Relaxed structures from a DFT study of these cases:
- the reaction C7H5O2* + H* → PhCOOH at a full inhibitor layer of benzoic acid (bound by PhCOOH + NH2* → C7H5O2* + NH3; 4.3 per nm²) on amorphous Si3N4 with 4.3 NH2 and 4.3 NH per nm²
- the reaction C7H5O2* + H* → C6H6 + CO2* at a full inhibitor layer of benzoic acid (bound by PhCOOH + NH2* → C7H5O2* + NH3; 4.3 per nm²) on amorphous Si3N4 with 4.3 NH2 and 4.3 NH per nm²

They can include metastable forms and reference structures, such as a clean host or a free molecule. Learned potentials proposed many of the starting structures, and made any amorphous part.

A slab (C35H43N41O10Si31), relaxed in r2SCAN+rVV10 with the first 39 atoms held:
160
Lattice="10.7284 0 0 0.5929 10.8538 0 0 0 30" pbc="T T F"
H 2.188 4.547 6
H 5.754 2.33 6.18
H 10.494 4.261 6.169
H 3.997 7.335 6.398
H 6.981 8.052 6.417
H 3.483 2.948 6.589
H 6.258 10.457 6.727
H 5.228 4.859 6.786
Si 1.007 4.577 6.898
H 1.956 8.568 7.009
H 10.335 1.802 7.178
N 3.734 6.919 7.282
Si 5.192 1.868 7.478
N 3.711 2.662 7.536
N 8.811 6.255 7.483
H 2.967 10.382 7.474
N 5.474 0.144 7.553
H 8.732 0.884 7.606
H 11.187 8.916 7.608
N 0.959 6.191 7.706
Si 7.428 7.49 7.714
N 8.138 0.096 7.828
Si 4.791 5.75 7.882
Si 2.231 7.385 7.867
N 10.335 8.554 8.019
N 1.193 3.546 8.275
Si 10.277 6.88 8.401
N 3.258 10.443 8.433
Si 10.619 2.415 8.501
N 6.178 6.616 8.522
Si 6.697 0.455 8.707
N 6.376 2.136 8.839
Si 2.889 3.427 8.774
Si 9.291 9.658 8.783
Si 8.696 4.95 8.914
N 7.897 8.588 8.904
N 9.094 3.269 8.985
N 3.942 4.813 9.137
N 2.371 7.853 9.543
Si 2.27 0.801 9.611
N 0.548 1.142 9.557
Si 3.479 9.263 9.636
Si 7.488 3.035 9.835
N 9.8 5.958 9.791
N 7.268 4.741 9.882
N 3.087 2.271 9.995
N 4.978 8.646 10.025
Si 6.637 8.918 10.033
Si 6.415 6.197 10.214
N 7.107 10.53 10.332
N 9.649 10.537 10.304
Si 3.921 5.096 10.83
N 3.417 10.568 10.805
Si 10.535 0.26 10.887
Si 1.957 7.075 11.112
N 7.036 7.585 11.08
N 4.999 6.296 11.229
N 2.287 5.341 11.274
N 7.764 2.484 11.474
Si 10.014 5.761 11.46
Si 8.43 10.335 11.495
Si 3.661 2.464 11.617
Si 4.7 7.947 11.634
N 0.964 9.679 11.611
N 4.643 3.815 11.667
N 11.101 7.06 11.759
N 10.489 4.114 11.851
N 3.034 7.997 12.148
N 4.749 1.271 12.165
Si 4.383 10.715 12.249
N 10.492 1.361 12.252
Si 9.424 2.751 12.257
Si 1.432 4.239 12.334
N 8.956 8.865 12.337
Si 10.634 8.58 12.441
Si 6.44 1.734 12.525
N 8.691 6.01 12.507
Si 7.939 7.506 12.493
N 2.207 2.705 12.552
H 4.847 4.134 12.613
N 5.281 9.289 12.599
Si 2.14 9.366 12.847
N 7.386 0.374 12.877
Si 1.284 1.386 13.191
N 2.948 10.838 13.304
H 8.767 5.526 13.41
H 5.507 9.176 13.579
H 7.794 10.663 13.694
O 9.003 2.834 13.846
O 6.232 2.7 13.905
O 1.284 4.924 13.859
O 6.993 7.559 13.886
N 0.861 8.824 13.88
O 3.462 5.265 14.326
H 0.923 8.155 14.635
C 2.299 5.262 14.669
O 0.799 1.629 14.762
H 4.779 7.592 14.901
O 5.479 0.883 14.997
C 5.751 2.068 15.006
C 8.951 3.522 14.979
O 8.897 4.736 15.022
H 8.719 0.835 15.056
C 7.512 7.852 15.094
H 6.262 4.764 15.318
O 8.707 7.916 15.295
H 10.599 6.309 15.369
O 2.54 2.719 15.688
C 1.665 1.893 15.776
C 5.115 8.003 15.846
C 8.727 1.28 16.043
C 1.814 5.641 16.021
H 1.11 10.286 15.998
C 6.48 8.137 16.113
C 8.899 2.657 16.172
C 5.662 2.907 16.221
C 6.001 4.259 16.239
C 0.537 6.169 16.209
H 3.129 8.255 16.612
C 4.188 8.352 16.816
H 3.627 5.003 16.946
C 1.44 10.687 16.95
C 1.425 1.099 17.001
C 2.648 5.427 17.115
H 9.049 10.284 17.06
C 8.58 0.498 17.174
H 5.021 1.215 17.361
C 5.292 2.264 17.404
C 8.967 3.241 17.437
C 6.02 4.944 17.447
C 6.903 8.569 17.371
H 9.106 4.312 17.512
H 6.3 5.988 17.471
C 10.832 6.488 17.489
H 9.839 6.905 17.617
H 7.965 8.626 17.568
C 4.614 8.814 18.056
H 0.858 8.962 18.078
C 1.292 9.953 18.12
C 1.849 1.631 18.221
H 2.305 2.614 18.229
C 5.974 8.908 18.339
C 8.633 1.079 18.436
C 2.203 5.723 18.394
C 8.843 2.448 18.566
C 5.288 2.959 18.602
C 5.67 4.297 18.626
C 0.931 6.256 18.584
H 3.882 9.097 18.801
H 2.853 5.537 19.242
H 8.532 0.461 19.321
H 6.305 9.254 19.311
C 1.688 10.493 19.337
C 1.668 0.908 19.389
H 5.003 2.453 19.518
H 8.899 2.899 19.551
H 5.693 4.84 19.565
H 0.583 6.488 19.585
H 1.553 9.922 20.25
H 1.973 1.33 20.34

A slab (C35H43N41O10Si31), relaxed in r2SCAN+rVV10 with the first 39 atoms held:
160
Lattice="10.7284 0 0 0.5929 10.8538 0 0 0 30" pbc="T T F"
H 2.188 4.547 6
H 5.754 2.33 6.18
H 10.494 4.261 6.169
H 3.997 7.335 6.398
H 6.981 8.052 6.417
H 3.483 2.948 6.589
H 6.258 10.457 6.727
H 5.228 4.859 6.786
Si 1.007 4.577 6.898
H 1.956 8.568 7.009
H 10.335 1.802 7.178
N 3.734 6.919 7.282
Si 5.192 1.868 7.478
N 3.711 2.662 7.536
N 8.811 6.255 7.483
H 2.967 10.382 7.474
N 5.474 0.144 7.553
H 8.732 0.884 7.606
H 11.187 8.916 7.608
N 0.959 6.191 7.706
Si 7.428 7.49 7.714
N 8.138 0.096 7.828
Si 4.791 5.75 7.882
Si 2.231 7.385 7.867
N 10.335 8.554 8.019
N 1.193 3.546 8.275
Si 10.277 6.88 8.401
N 3.258 10.443 8.433
Si 10.619 2.415 8.501
N 6.178 6.616 8.522
Si 6.697 0.455 8.707
N 6.376 2.136 8.839
Si 2.889 3.427 8.774
Si 9.291 9.658 8.783
Si 8.696 4.95 8.914
N 7.897 8.588 8.904
N 9.094 3.269 8.985
N 3.942 4.813 9.137
N 2.371 7.853 9.543
Si 2.269 0.801 9.611
N 0.548 1.142 9.557
Si 3.479 9.263 9.636
Si 7.488 3.036 9.835
N 9.801 5.957 9.791
N 7.268 4.741 9.881
N 3.087 2.27 9.995
N 4.978 8.646 10.025
Si 6.636 8.918 10.033
Si 6.415 6.197 10.214
N 7.107 10.53 10.333
N 9.649 10.537 10.304
Si 3.92 5.096 10.83
N 3.417 10.567 10.805
Si 10.535 0.26 10.888
Si 1.957 7.075 11.111
N 7.037 7.585 11.079
N 4.999 6.297 11.229
N 2.286 5.34 11.274
N 7.764 2.485 11.475
Si 10.014 5.761 11.461
Si 8.429 10.334 11.495
Si 3.661 2.464 11.617
Si 4.699 7.946 11.635
N 0.964 9.68 11.611
N 4.642 3.815 11.667
N 11.101 7.06 11.76
N 10.488 4.114 11.855
N 3.033 7.997 12.148
N 4.749 1.271 12.165
Si 4.383 10.714 12.249
N 10.492 1.361 12.253
Si 9.423 2.751 12.26
Si 1.432 4.239 12.335
N 8.955 8.865 12.337
Si 10.633 8.58 12.442
Si 6.44 1.734 12.525
N 8.69 6.01 12.504
Si 7.938 7.506 12.492
N 2.206 2.704 12.552
H 4.846 4.134 12.613
N 5.28 9.288 12.599
Si 2.14 9.367 12.847
N 7.386 0.374 12.877
Si 1.284 1.386 13.192
N 2.948 10.838 13.304
H 8.769 5.527 13.409
H 5.506 9.175 13.579
H 7.795 10.664 13.694
O 6.231 2.698 13.905
O 9.001 2.83 13.85
O 1.289 4.925 13.86
O 6.992 7.556 13.885
N 0.86 8.825 13.88
O 3.469 5.261 14.322
H 0.923 8.156 14.636
C 2.307 5.263 14.667
O 0.799 1.629 14.764
H 4.776 7.588 14.903
O 5.483 0.878 14.996
C 5.751 2.064 15.006
C 8.958 3.528 14.978
O 8.91 4.743 15.013
H 8.7 0.842 15.086
C 7.51 7.85 15.092
H 6.268 4.759 15.325
O 8.705 7.912 15.294
H 10.612 6.32 15.367
O 2.538 2.724 15.686
C 1.663 1.899 15.777
C 5.113 8.01 15.843
C 1.826 5.649 16.018
H 1.109 10.291 16.013
C 8.724 1.298 16.067
C 6.478 8.142 16.11
C 8.909 2.675 16.18
C 5.66 2.901 16.221
C 6.004 4.252 16.244
C 0.551 6.182 16.206
H 3.127 8.279 16.604
C 4.186 8.374 16.808
H 3.639 5.011 16.943
C 1.423 1.111 17.006
C 1.439 10.698 16.963
C 2.662 5.438 17.111
H 9.045 10.315 17.109
C 8.586 0.53 17.209
H 5.01 1.209 17.354
C 5.285 2.256 17.402
C 8.998 3.271 17.437
C 6.901 8.587 17.363
H 9.149 4.341 17.5
C 6.025 4.933 17.455
H 6.311 5.976 17.482
C 10.852 6.513 17.485
H 9.861 6.936 17.612
H 7.963 8.642 17.559
C 4.613 8.852 18.042
H 0.863 8.978 18.102
C 1.294 9.971 18.137
C 1.846 1.651 18.223
H 2.3 2.635 18.225
C 5.972 8.944 18.325
C 2.221 5.745 18.39
C 8.663 1.123 18.464
C 8.886 2.492 18.577
C 5.282 2.947 18.602
C 5.671 4.283 18.631
C 0.952 6.284 18.579
H 3.881 9.149 18.782
H 2.872 5.562 19.238
H 6.303 9.305 19.292
H 8.572 0.515 19.357
C 1.667 0.935 19.395
C 1.69 10.518 19.351
H 4.992 2.44 19.515
H 8.962 2.952 19.556
H 5.696 4.823 19.572
H 0.608 6.525 19.579
H 1.971 1.363 20.344
H 1.56 9.951 20.267

A slab (C29H37N41O10Si31), relaxed in r2SCAN+rVV10 with the first 39 atoms held:
148
Lattice="10.7284 0 0 0.5929 10.8538 0 0 0 30" pbc="T T F"
H 2.188 4.547 6
H 5.754 2.33 6.18
H 10.494 4.261 6.169
H 3.997 7.335 6.398
H 6.981 8.052 6.417
H 3.483 2.948 6.589
H 6.258 10.457 6.727
H 5.228 4.859 6.786
Si 1.007 4.577 6.898
H 1.956 8.568 7.009
H 10.335 1.802 7.178
N 3.734 6.919 7.282
Si 5.192 1.868 7.478
N 3.711 2.662 7.536
N 8.811 6.255 7.483
H 2.967 10.382 7.474
N 5.474 0.144 7.553
H 8.732 0.884 7.606
H 11.187 8.916 7.608
N 0.959 6.191 7.706
Si 7.428 7.49 7.714
N 8.138 0.096 7.828
Si 4.791 5.75 7.882
Si 2.231 7.385 7.867
N 10.335 8.554 8.019
N 1.193 3.546 8.275
Si 10.277 6.88 8.401
N 3.258 10.443 8.433
Si 10.619 2.415 8.501
N 6.178 6.616 8.522
Si 6.697 0.455 8.707
N 6.376 2.136 8.839
Si 2.889 3.427 8.774
Si 9.291 9.658 8.783
Si 8.696 4.95 8.914
N 7.897 8.588 8.904
N 9.094 3.269 8.985
N 3.942 4.813 9.137
N 2.371 7.853 9.543
Si 2.271 0.794 9.623
N 0.548 1.145 9.566
Si 3.474 9.266 9.64
Si 7.493 3.031 9.836
N 9.781 5.966 9.809
N 7.271 4.737 9.884
N 3.091 2.258 9.987
N 4.972 8.64 10.021
Si 6.632 8.915 10.014
Si 6.414 6.188 10.204
N 7.088 10.528 10.337
N 9.632 10.561 10.31
Si 3.905 5.083 10.825
N 3.438 10.559 10.824
Si 10.521 0.28 10.898
N 7.039 7.579 11.037
Si 1.938 7.08 11.102
N 2.263 5.346 11.238
N 5 6.273 11.218
N 7.775 2.478 11.467
Si 9.968 5.799 11.498
Si 8.408 10.382 11.507
Si 3.647 2.449 11.613
N 4.647 3.784 11.609
Si 4.683 7.906 11.601
N 0.953 9.695 11.605
N 11.08 7.084 11.751
N 10.458 4.16 11.928
N 3.025 8.011 12.138
N 4.732 1.259 12.211
N 10.481 1.376 12.271
Si 9.41 2.764 12.292
Si 1.429 4.265 12.343
N 8.928 8.905 12.343
Si 4.366 10.708 12.311
Si 10.607 8.603 12.428
Si 6.421 1.793 12.536
N 2.185 2.713 12.527
H 4.884 4.109 12.544
Si 7.862 7.577 12.496
N 8.657 6.096 12.596
N 5.27 9.203 12.673
N 7.326 0.405 12.898
Si 2.109 9.37 12.859
Si 1.276 1.411 13.213
N 2.921 10.839 13.325
H 8.845 5.64 13.496
O 6.26 2.94 13.739
O 6.783 7.831 13.742
H 7.754 10.706 13.73
O 1.44 5.03 13.844
O 3.668 5.33 13.838
C 5.992 8.957 13.825
O 8.949 2.815 13.881
N 0.819 8.834 13.874
C 2.584 5.518 14.35
H 6.591 5.215 14.546
H 0.899 8.174 14.635
O 0.797 1.731 14.774
O 5.975 9.615 14.832
C 5.642 2.668 14.931
C 9.074 3.539 14.991
O 9.402 4.711 14.991
H 4.225 7.402 15.133
H 8.227 0.981 15.191
O 5.191 1.578 15.174
O 2.514 2.992 15.526
C 6.218 5.041 15.546
C 2.403 6.366 15.544
C 1.602 2.24 15.752
C 3.374 7.334 15.798
C 5.658 3.806 15.872
C 8.23 1.488 16.145
C 8.706 2.797 16.214
H 0.525 5.515 16.151
H 6.723 7.001 16.243
C 1.291 6.247 16.379
H 0.097 0.088 16.515
C 6.291 6.042 16.503
C 3.24 8.191 16.878
H 3.982 8.964 17.045
C 1.229 1.809 17.116
C 5.138 3.59 17.148
H 7.918 10.722 17.211
C 7.741 0.866 17.283
C 0.459 0.672 17.351
H 4.701 2.625 17.369
C 8.751 3.461 17.441
H 9.113 4.481 17.472
C 1.183 7.08 17.486
C 2.152 8.049 17.733
C 5.783 5.819 17.779
H 2.307 3.447 17.97
C 5.196 4.598 18.097
C 1.711 2.568 18.185
H 11.06 6.981 18.151
C 7.772 1.536 18.5
H 5.83 6.607 18.522
C 8.296 2.824 18.583
H 2.055 8.707 18.588
C 0.172 0.301 18.658
H 10.883 10.279 18.843
H 4.794 4.431 19.09
H 7.387 1.054 19.392
C 1.416 2.194 19.486
H 8.324 3.339 19.535
C 0.647 1.058 19.722
H 1.779 2.788 20.316
H 0.411 0.767 20.74
